Relaxed structures from a DFT study of Sb on Mo's site at the top of the slip by 1/2[11-1] on (112) in Mo (Im-3m)

They can include metastable forms and reference structures, such as a clean host or a free molecule. Learned potentials proposed many of the starting structures, and made any amorphous part.

A guest at one site (Mo101Sb), relaxed in r2SCAN with the slip held:
102
Lattice="0 -8.9119 0 8.1861 4.4559 0 0.6458 -2.228 22.0509" pbc="T T T"
Mo 0.91 -6.685 0.543
Mo 3.638 -6.685 0.543
Mo 0.91 -2.228 0.541
Mo 3.636 -2.227 0.542
Mo 6.368 -2.229 0.542
Mo 6.368 2.23 0.541
Mo 1.817 -4.456 1.826
Mo 4.55 -4.457 1.83
Mo 7.276 -4.457 1.826
Mo 1.82 0 1.83
Mo 4.55 0 1.824
Mo 7.275 0.001 1.827
Mo 2.731 -6.687 3.114
Mo 2.731 -2.226 3.114
Mo 5.456 -2.228 3.115
Mo 8.185 -2.229 3.113
Mo 5.457 2.227 3.117
Mo 8.184 2.23 3.112
Mo 0.911 -8.912 4.397
Mo 0.908 -4.456 4.396
Mo 3.634 -4.456 4.394
Mo 6.371 -4.456 4.413
Mo 3.64 0 4.398
Mo 6.366 0 4.401
Mo 1.817 -6.678 5.682
Mo 4.55 -6.682 5.691
Mo 1.817 -2.233 5.682
Mo 4.551 -2.231 5.692
Mo 7.275 -2.237 5.677
Mo 7.277 2.237 5.678
Mo 2.725 -4.456 6.945
Mo 5.418 -4.456 6.95
Mo 2.754 -0.001 6.937
Mo 8.182 0 6.944
Mo 8.178 -4.455 6.97
Mo 5.488 0 6.964
Mo 0.903 -6.662 8.241
Mo 0.902 -2.251 8.24
Mo 6.364 -2.246 8.25
Mo 6.362 2.247 8.249
Mo 3.649 -6.693 8.261
Mo 3.649 -2.219 8.258
Mo 1.802 -4.453 9.498
Mo 4.483 -4.454 9.528
Mo 7.113 -4.462 9.528
Mo 4.734 0.005 9.528
Mo 7.315 -0.001 9.547
Sb 1.84 -8.916 9.557
Mo 7.015 -2.206 11.047
Mo 1.525 -6.62 11.05
Mo 4.32 -6.64 11.059
Mo 1.518 -2.296 11.052
Mo 4.317 -2.267 11.058
Mo 7.009 2.205 11.05
Mo 2.468 -8.911 12.31
Mo 2.474 -4.456 12.332
Mo 5.201 -4.454 12.32
Mo 5.183 0 12.303
Mo 7.93 -0.002 12.343
Mo 7.905 -4.457 12.355
Mo 0.647 -6.679 13.61
Mo 3.379 -6.68 13.615
Mo 6.1 -6.692 13.622
Mo 0.646 -2.231 13.612
Mo 3.376 -2.232 13.614
Mo 6.099 -2.222 13.62
Mo 1.559 -8.911 14.878
Mo 1.558 -4.457 14.884
Mo 4.288 -4.456 14.885
Mo 7.014 -4.454 14.878
Mo 4.276 -0.002 14.871
Mo 7.01 0 14.879
Mo 2.464 -6.684 16.167
Mo 5.195 -6.685 16.171
Mo 2.463 -2.228 16.168
Mo 5.193 -2.226 16.17
Mo 7.924 -2.229 16.17
Mo 7.923 2.229 16.17
Mo 0.646 -8.912 17.453
Mo 3.375 -8.911 17.454
Mo 0.645 -4.455 17.455
Mo 3.376 -4.456 17.456
Mo 6.105 -4.457 17.457
Mo 6.101 -0.001 17.452
Mo 1.555 -6.684 18.741
Mo 4.284 -6.684 18.739
Mo 7.013 -6.685 18.743
Mo 1.555 -2.227 18.74
Mo 4.284 -2.228 18.74
Mo 7.013 -2.228 18.742
Mo 2.465 -8.911 20.025
Mo 2.466 -4.455 20.026
Mo 5.194 -4.458 20.025
Mo 7.923 -4.456 20.025
Mo 5.194 0.001 20.025
Mo 7.92 -0.001 20.025
Mo 0.646 -6.684 21.308
Mo 3.375 -6.684 21.309
Mo 6.101 -6.683 21.308
Mo 0.648 -2.228 21.311
Mo 3.375 -2.228 21.308
Mo 6.102 -2.229 21.31

A guest at one site (Mo101Sb), relaxed in r2SCAN with the slip held:
102
Lattice="0 -8.9119 0 8.1861 4.4559 0 0.6458 -2.228 22.0509" pbc="T T T"
Mo 0.909 -6.685 0.544
Mo 3.641 -6.684 0.537
Mo 0.907 -2.228 0.539
Mo 3.641 -2.228 0.543
Mo 6.364 -2.228 0.539
Mo 6.367 2.229 0.54
Mo 1.822 -4.458 1.826
Mo 4.544 -4.457 1.825
Mo 7.277 -4.454 1.825
Mo 1.822 0.002 1.827
Mo 4.545 0.001 1.826
Mo 7.278 -0.001 1.824
Mo 2.724 -6.685 3.115
Mo 2.726 -2.229 3.109
Mo 5.467 -2.227 3.125
Mo 8.182 -2.228 3.104
Mo 5.458 2.228 3.117
Mo 8.187 2.228 3.111
Mo 0.91 -8.92 4.393
Mo 6.362 -4.451 4.392
Mo 0.91 -4.448 4.393
Mo 3.643 -4.45 4.392
Mo 3.644 -0.007 4.394
Mo 6.361 -0.004 4.391
Mo 1.832 -6.684 5.648
Mo 4.559 -6.684 5.684
Mo 1.825 -2.228 5.678
Mo 4.523 -2.227 5.684
Mo 7.279 -2.229 5.699
Mo 7.269 2.228 5.678
Mo 5.458 -4.457 6.949
Mo 8.175 -4.496 6.935
Mo 5.46 0.001 6.95
Mo 8.173 0.04 6.933
Mo 2.739 -4.467 6.966
Mo 2.739 0.011 6.964
Mo 3.647 -2.228 8.233
Mo 6.273 -2.228 8.243
Sb 0.888 -6.685 8.331
Mo 3.72 -6.683 8.255
Mo 0.921 -2.228 8.253
Mo 6.38 2.228 8.253
Mo 7.24 -4.463 9.531
Mo 4.548 0.004 9.549
Mo 7.245 0.002 9.533
Mo 1.861 -9.001 9.565
Mo 4.549 -4.461 9.551
Mo 1.843 -4.362 9.557
Mo 1.632 -6.677 11.044
Mo 4.246 -2.225 11.019
Mo 7.024 2.23 11.035
Mo 4.307 -6.687 11.075
Mo 1.53 -2.231 11.084
Mo 6.965 -2.234 11.063
Mo 2.463 -8.9 12.328
Mo 2.465 -4.468 12.326
Mo 5.191 -4.462 12.328
Mo 7.925 -4.445 12.328
Mo 5.198 0.006 12.329
Mo 7.919 -0.011 12.328
Mo 0.652 -6.684 13.6
Mo 3.379 -6.685 13.616
Mo 6.112 -6.683 13.617
Mo 0.642 -2.228 13.624
Mo 3.368 -2.227 13.61
Mo 6.094 -2.228 13.595
Mo 1.555 -8.909 14.886
Mo 1.554 -4.458 14.884
Mo 4.286 -4.457 14.885
Mo 7.013 -4.451 14.881
Mo 4.285 0.001 14.884
Mo 7.013 -0.006 14.883
Mo 2.463 -6.683 16.165
Mo 5.197 -6.685 16.168
Mo 2.466 -2.227 16.165
Mo 5.193 -2.229 16.166
Mo 7.92 -2.228 16.162
Mo 7.923 2.228 16.169
Mo 0.645 -8.911 17.454
Mo 3.375 -8.914 17.455
Mo 0.646 -4.455 17.455
Mo 3.375 -4.456 17.453
Mo 6.103 -4.455 17.455
Mo 6.104 -0.001 17.454
Mo 1.556 -6.683 18.738
Mo 4.284 -6.684 18.738
Mo 7.011 -6.684 18.741
Mo 1.555 -2.229 18.737
Mo 4.285 -2.228 18.738
Mo 7.013 -2.227 18.74
Mo 2.465 -8.912 20.022
Mo 2.465 -4.456 20.025
Mo 5.193 -4.456 20.023
Mo 7.925 -4.456 20.024
Mo 5.191 0 20.025
Mo 7.923 0 20.023
Mo 0.646 -6.685 21.309
Mo 3.373 -6.684 21.305
Mo 6.106 -6.683 21.305
Mo 0.645 -2.227 21.308
Mo 3.372 -2.228 21.305
Mo 6.105 -2.229 21.304

A guest at one site (Mo101Sb), relaxed in r2SCAN with the slip held:
102
Lattice="0 -8.9119 0 8.1861 4.4559 0 0.6458 -2.228 22.0509" pbc="T T T"
Mo 0.911 -6.685 0.538
Mo 3.641 -6.685 0.54
Mo 0.909 -2.226 0.537
Mo 3.641 -2.227 0.539
Mo 6.363 -2.228 0.538
Mo 6.364 2.227 0.539
Mo 1.817 -4.455 1.827
Mo 4.548 -4.457 1.825
Mo 7.285 -4.456 1.836
Mo 1.815 0.001 1.813
Mo 4.545 -0.001 1.827
Mo 7.277 0 1.83
Mo 2.729 -6.675 3.103
Mo 2.729 -2.238 3.103
Mo 5.465 -2.236 3.108
Mo 8.178 -2.233 3.103
Mo 5.464 2.235 3.107
Mo 8.179 2.235 3.103
Mo 3.657 0 4.332
Mo 0.903 -8.913 4.408
Mo 0.904 -4.456 4.398
Mo 3.646 -4.456 4.396
Mo 6.34 -4.456 4.404
Mo 6.379 0.001 4.398
Mo 4.559 -6.688 5.7
Mo 1.805 -6.629 5.653
Mo 1.806 -2.282 5.653
Mo 4.557 -2.224 5.697
Mo 7.28 -2.221 5.685
Mo 7.279 2.22 5.685
Mo 8.114 -4.456 6.947
Mo 2.734 -4.455 6.972
Mo 5.457 -4.455 6.962
Sb 2.729 -0.002 6.974
Mo 5.522 0 6.976
Mo 8.188 0 6.968
Mo 0.903 -6.682 8.247
Mo 0.893 -2.229 8.248
Mo 3.65 -6.627 8.288
Mo 3.653 -2.287 8.295
Mo 6.365 -2.225 8.265
Mo 6.366 2.226 8.269
Mo 4.607 -4.458 9.538
Mo 7.27 -4.449 9.543
Mo 4.495 0 9.544
Mo 7.336 -0.001 9.547
Mo 1.773 -8.915 9.59
Mo 1.805 -4.457 9.555
Mo 7.005 -2.242 11.048
Mo 7.001 2.249 11.046
Mo 1.554 -6.675 11.053
Mo 4.293 -6.692 11.051
Mo 1.567 -2.242 11.052
Mo 4.284 -2.222 11.054
Mo 2.461 -8.911 12.331
Mo 2.465 -4.458 12.338
Mo 5.184 -4.456 12.326
Mo 7.929 -4.457 12.32
Mo 5.202 0.002 12.307
Mo 7.921 0 12.318
Mo 0.642 -6.686 13.61
Mo 3.377 -6.687 13.61
Mo 6.105 -6.684 13.612
Mo 0.643 -2.227 13.609
Mo 3.377 -2.223 13.61
Mo 6.103 -2.228 13.611
Mo 1.555 -8.912 14.883
Mo 1.557 -4.455 14.88
Mo 4.287 -4.456 14.886
Mo 7.01 -4.457 14.881
Mo 4.283 0 14.884
Mo 7.012 0.001 14.878
Mo 2.464 -6.683 16.166
Mo 5.194 -6.684 16.164
Mo 2.463 -2.229 16.165
Mo 5.194 -2.227 16.167
Mo 7.923 -2.228 16.166
Mo 7.924 2.228 16.167
Mo 0.646 -8.911 17.453
Mo 3.375 -8.909 17.452
Mo 0.643 -4.457 17.452
Mo 3.374 -4.457 17.451
Mo 6.105 -4.457 17.453
Mo 6.105 -0.001 17.451
Mo 1.555 -6.685 18.737
Mo 4.286 -6.684 18.738
Mo 7.012 -6.684 18.737
Mo 1.557 -2.227 18.738
Mo 4.284 -2.229 18.734
Mo 7.01 -2.228 18.74
Mo 2.465 -8.913 20.023
Mo 2.464 -4.455 20.021
Mo 5.192 -4.456 20.021
Mo 7.924 -4.457 20.021
Mo 5.192 0 20.02
Mo 7.924 0.001 20.019
Mo 0.645 -6.683 21.305
Mo 3.374 -6.683 21.305
Mo 6.105 -6.684 21.308
Mo 0.643 -2.228 21.305
Mo 3.374 -2.229 21.31
Mo 6.106 -2.228 21.299

A guest at one site (Mo101Sb), relaxed in r2SCAN with the slip held:
102
Lattice="0 -8.9119 0 8.1861 4.4559 0 0.6458 -2.228 22.0509" pbc="T T T"
Sb 0.91 -6.683 0.543
Mo 3.704 -6.684 0.548
Mo 0.909 -2.228 0.544
Mo 3.64 -2.229 0.542
Mo 6.302 -2.228 0.541
Mo 6.365 2.229 0.548
Mo 4.544 -4.452 1.844
Mo 7.266 -4.451 1.833
Mo 4.543 -0.003 1.842
Mo 7.266 -0.004 1.835
Mo 1.834 -4.402 1.863
Mo 1.834 -0.056 1.864
Mo 2.728 -6.684 3.124
Mo 2.737 -2.227 3.128
Mo 5.444 -2.228 3.132
Mo 5.484 2.228 3.12
Mo 8.18 2.228 3.132
Mo 8.172 -2.229 3.182
Mo 0.909 -8.922 4.423
Mo 3.644 -4.463 4.421
Mo 6.36 -4.462 4.419
Mo 0.911 -4.445 4.423
Mo 3.645 0.006 4.422
Mo 6.361 0.006 4.418
Mo 1.822 -6.685 5.711
Mo 4.54 -6.684 5.69
Mo 1.823 -2.228 5.699
Mo 4.548 -2.228 5.697
Mo 7.276 -2.227 5.702
Mo 7.278 2.227 5.701
Mo 2.728 -4.458 6.973
Mo 5.46 -4.454 6.971
Mo 8.184 -4.455 6.971
Mo 2.728 0.001 6.974
Mo 5.46 -0.001 6.972
Mo 8.184 -0.001 6.97
Mo 0.908 -6.684 8.254
Mo 3.644 -6.683 8.259
Mo 0.909 -2.228 8.26
Mo 3.639 -2.229 8.261
Mo 6.366 -2.228 8.267
Mo 6.364 2.228 8.253
Mo 1.821 -8.908 9.534
Mo 1.817 -4.456 9.539
Mo 4.546 -4.458 9.537
Mo 7.276 -4.457 9.542
Mo 4.548 0 9.542
Mo 7.278 0 9.541
Mo 1.554 -6.682 11.039
Mo 4.278 -6.683 11.041
Mo 1.559 -2.227 11.037
Mo 4.288 -2.231 11.039
Mo 7.009 -2.227 11.042
Mo 7.015 2.226 11.037
Mo 2.464 -8.914 12.31
Mo 2.464 -4.454 12.318
Mo 5.193 -4.456 12.315
Mo 7.924 -4.457 12.316
Mo 5.191 0 12.32
Mo 7.925 0.001 12.316
Mo 0.645 -6.685 13.603
Mo 3.373 -6.684 13.6
Mo 6.104 -6.683 13.599
Mo 0.644 -2.227 13.602
Mo 3.374 -2.229 13.6
Mo 6.106 -2.228 13.601
Mo 1.556 -8.912 14.873
Mo 1.554 -4.455 14.871
Mo 4.288 -4.456 14.873
Mo 7.01 -4.457 14.872
Mo 4.285 0 14.865
Mo 7.01 0 14.871
Mo 2.468 -6.685 16.157
Mo 5.19 -6.683 16.157
Mo 2.467 -2.228 16.157
Mo 5.19 -2.229 16.158
Mo 7.924 -2.23 16.156
Mo 7.923 2.231 16.154
Mo 0.642 -8.912 17.433
Mo 3.373 -8.913 17.442
Mo 0.643 -4.455 17.447
Mo 3.374 -4.456 17.444
Mo 6.105 0 17.449
Mo 6.11 -4.456 17.455
Mo 1.556 -6.674 18.722
Mo 4.291 -6.678 18.726
Mo 7.006 -6.676 18.724
Mo 1.554 -2.238 18.723
Mo 4.291 -2.234 18.727
Mo 7.007 -2.235 18.723
Mo 2.48 -8.912 19.956
Mo 2.473 -4.455 20.013
Mo 5.168 -4.456 20.025
Mo 7.921 -4.456 20.02
Mo 5.206 0 20.011
Mo 7.914 -0.001 20.016
Mo 3.386 -6.689 21.309
Mo 6.107 -6.688 21.299
Mo 0.632 -6.627 21.275
Mo 0.631 -2.283 21.277
Mo 3.384 -2.223 21.308
Mo 6.107 -2.225 21.301

A guest at one site (Mo101Sb), relaxed in r2SCAN with the slip held:
102
Lattice="0 -8.9119 0 8.1861 4.4559 0 0.6458 -2.228 22.0509" pbc="T T T"
Mo 6.356 -2.221 0.546
Mo 6.356 2.222 0.547
Mo 0.924 -6.741 0.579
Mo 3.634 -6.687 0.555
Mo 0.925 -2.173 0.577
Mo 3.634 -2.224 0.557
Mo 1.82 -4.456 1.835
Mo 4.575 -4.456 1.831
Mo 7.269 -4.456 1.844
Mo 1.826 0.001 1.84
Mo 4.534 0.001 1.846
Mo 7.261 -0.001 1.897
Mo 2.735 -6.676 3.134
Mo 2.735 -2.236 3.134
Mo 5.451 -2.235 3.133
Mo 8.185 -2.238 3.137
Mo 5.452 2.234 3.131
Mo 8.186 2.239 3.135
Mo 0.913 -8.913 4.411
Mo 0.913 -4.456 4.426
Mo 3.631 -4.455 4.402
Mo 6.367 -4.457 4.414
Mo 3.638 -0.001 4.411
Mo 6.368 0.001 4.416
Mo 1.819 -6.682 5.701
Mo 4.55 -6.684 5.7
Mo 1.819 -2.23 5.702
Mo 4.551 -2.228 5.701
Mo 7.274 -2.228 5.7
Mo 7.274 2.227 5.7
Mo 2.732 -4.457 6.969
Mo 5.454 -4.456 6.966
Mo 8.187 -4.456 6.97
Mo 2.731 0 6.971
Mo 5.456 0.001 6.976
Mo 8.184 0 6.968
Mo 0.908 -6.682 8.256
Mo 3.637 -6.682 8.261
Mo 0.912 -2.23 8.256
Mo 3.638 -2.231 8.26
Mo 6.367 -2.229 8.262
Mo 6.367 2.23 8.26
Mo 1.82 -8.914 9.532
Mo 1.813 -4.455 9.535
Mo 4.548 -4.458 9.537
Mo 7.276 -4.458 9.532
Mo 4.551 0.001 9.533
Mo 7.278 0.004 9.539
Mo 1.554 -6.688 11.031
Mo 4.28 -6.685 11.037
Mo 1.556 -2.225 11.038
Mo 4.284 -2.226 11.033
Mo 7.019 -2.229 11.036
Mo 7.012 2.23 11.039
Mo 2.464 -8.914 12.31
Mo 2.465 -4.455 12.308
Mo 5.194 -4.453 12.31
Mo 7.92 -4.454 12.314
Mo 5.195 -0.002 12.31
Mo 7.924 -0.002 12.314
Mo 0.648 -6.684 13.602
Mo 3.376 -6.684 13.594
Mo 6.101 -6.684 13.599
Mo 0.645 -2.228 13.6
Mo 3.378 -2.228 13.604
Mo 6.1 -2.227 13.601
Mo 1.558 -8.911 14.871
Mo 1.558 -4.456 14.87
Mo 4.281 -4.456 14.87
Mo 7.013 -4.454 14.868
Mo 4.282 0 14.87
Mo 7.013 -0.002 14.869
Mo 7.919 -2.228 16.144
Mo 2.464 -6.685 16.155
Mo 5.194 -6.683 16.16
Mo 2.465 -2.227 16.156
Mo 5.201 -2.229 16.168
Mo 7.919 2.229 16.159
Mo 0.646 -8.923 17.435
Mo 3.38 -8.918 17.439
Mo 0.647 -4.446 17.434
Mo 3.38 -4.449 17.438
Mo 6.096 -4.448 17.436
Mo 6.097 -0.008 17.436
Mo 1.57 -6.683 18.673
Mo 4.298 -6.685 18.724
Mo 7.005 -6.685 18.73
Mo 1.562 -2.227 18.727
Mo 4.257 -2.228 18.739
Mo 7.011 -2.228 18.735
Mo 2.475 -8.906 20.023
Mo 2.476 -4.463 20.024
Mo 5.197 -4.46 20.013
Mo 7.907 -4.511 19.994
Mo 5.198 0.003 20.015
Mo 7.907 0.058 19.992
Sb 0.646 -6.684 21.311
Mo 3.439 -6.684 21.313
Mo 6.1 -6.683 21.313
Mo 0.646 -2.228 21.311
Mo 3.378 -2.229 21.308
Mo 6.039 -2.228 21.308
